Relaxed point defects in TaGe (P213)

Each is one defect in a periodic cell, named by the atoms that it adds and removes. Nearby atoms may have rearranged, and its site needn't be the most stable one. Unless it was free, the lattice is the bulk crystal's, which may come from another functional.

One interstitial Ga atom (GaGe32Ta32), relaxed in r2SCAN with the lattice free:
65
Lattice="10.2703 -0.0247 -0.025 -0.0248 10.2701 -0.0252 -0.0252 -0.0253 10.2702" pbc="T T T"
Ge 8.2 4.588 0.438
Ta 5.734 5.658 0.443
Ge 8.167 9.735 0.433
Ge 3.008 9.781 0.432
Ta 0.549 0.547 0.544
Ta 5.702 0.535 0.535
Ge 3.047 4.643 0.493
Ta 0.54 5.699 0.532
Ta 4.566 3.069 1.837
Ta 9.674 8.237 1.918
Ta 4.52 8.339 1.896
Ge 2.049 2.046 2.044
Ge 7.21 2.019 2.034
Ta 9.682 3.098 1.981
Ge 2.039 7.207 2.016
Ge 7.204 7.198 1.967
Ge 4.804 5.934 2.827
Ge 9.783 0.435 3.002
Ge 4.645 0.496 3.042
Ge 9.68 5.613 2.986
Ta 7.079 4.501 3.071
Ta 1.843 4.563 3.066
Ta 1.987 9.68 3.094
Ta 7.105 9.656 3.082
Ga 4.163 4.161 4.156
Ta 8.341 1.899 4.515
Ta 3.077 7.075 4.498
Ta 8.204 7.082 4.51
Ta 3.072 1.841 4.561
Ge 0.498 3.044 4.64
Ge 0.444 8.197 4.585
Ge 5.581 8.168 4.58
Ge 5.936 2.832 4.798
Ge 8.17 4.583 5.576
Ge 2.992 9.677 5.609
Ge 8.153 9.708 5.569
Ta 5.661 0.447 5.728
Ta 0.537 0.538 5.696
Ta 0.449 5.731 5.656
Ta 5.695 5.692 5.689
Ge 2.83 4.795 5.928
Ta 4.503 3.074 7.073
Ta 9.658 3.085 7.099
Ta 4.515 8.201 7.079
Ta 9.648 8.213 7.067
Ge 2.021 2.036 7.205
Ge 7.2 1.97 7.198
Ge 1.973 7.2 7.194
Ge 7.167 7.164 7.161
Ge 9.71 5.572 8.148
Ge 4.59 0.441 8.195
Ge 9.737 0.436 8.161
Ta 7.085 4.513 8.199
Ge 4.585 5.578 8.164
Ta 7.073 9.645 8.21
Ta 1.924 9.67 8.234
Ta 1.901 4.517 8.335
Ta 8.215 7.07 9.642
Ta 8.24 1.921 9.668
Ta 3.1 1.984 9.677
Ge 5.615 2.989 9.674
Ta 3.087 7.102 9.653
Ge 0.439 8.164 9.731
Ge 5.575 8.15 9.705
Ge 0.437 3.005 9.778
